Relaxed structures: Ni3In7 with Au on 1 of 6 Ni sites and Sn on 7 of 14 In sites

The cell and atoms relaxed within their starting symmetry. The learned potential PET-MAD chose the sites of any additives.

The crystal (AuIn7Ni5Sn7), relaxed in r2SCAN:
{"group": "Cm", "cell": {"a": 9.533, "b": 13.163, "c": 8.051, "beta": 125.89}, "sites": [["Au", "2a", 0.1505, 0.5, 0.9971], ["In", "2a", 0.0139, 0, 0.3313], ["In", "4b", 0.1155, 0.3723, 0.2572], ["In", "4b", 0.3575, 0.1284, 0.7415], ["In", "4b", 0.496, 0.252, 0.4989], ["Ni", "2a", 0.3392, 0, 0.0022], ["Ni", "4b", 0.1758, 0.1736, 0.342], ["Ni", "4b", 0.3319, 0.3297, 0.6609], ["Sn", "2a", 0.0026, 0, 0.6709], ["Sn", "2a", 0.1816, 0.5, 0.6612], ["Sn", "2a", 0.3244, 0, 0.33], ["Sn", "4b", 0.1658, 0.1634, 0.9991], ["Sn", "4b", 0.3513, 0.3333, 0.004]]}
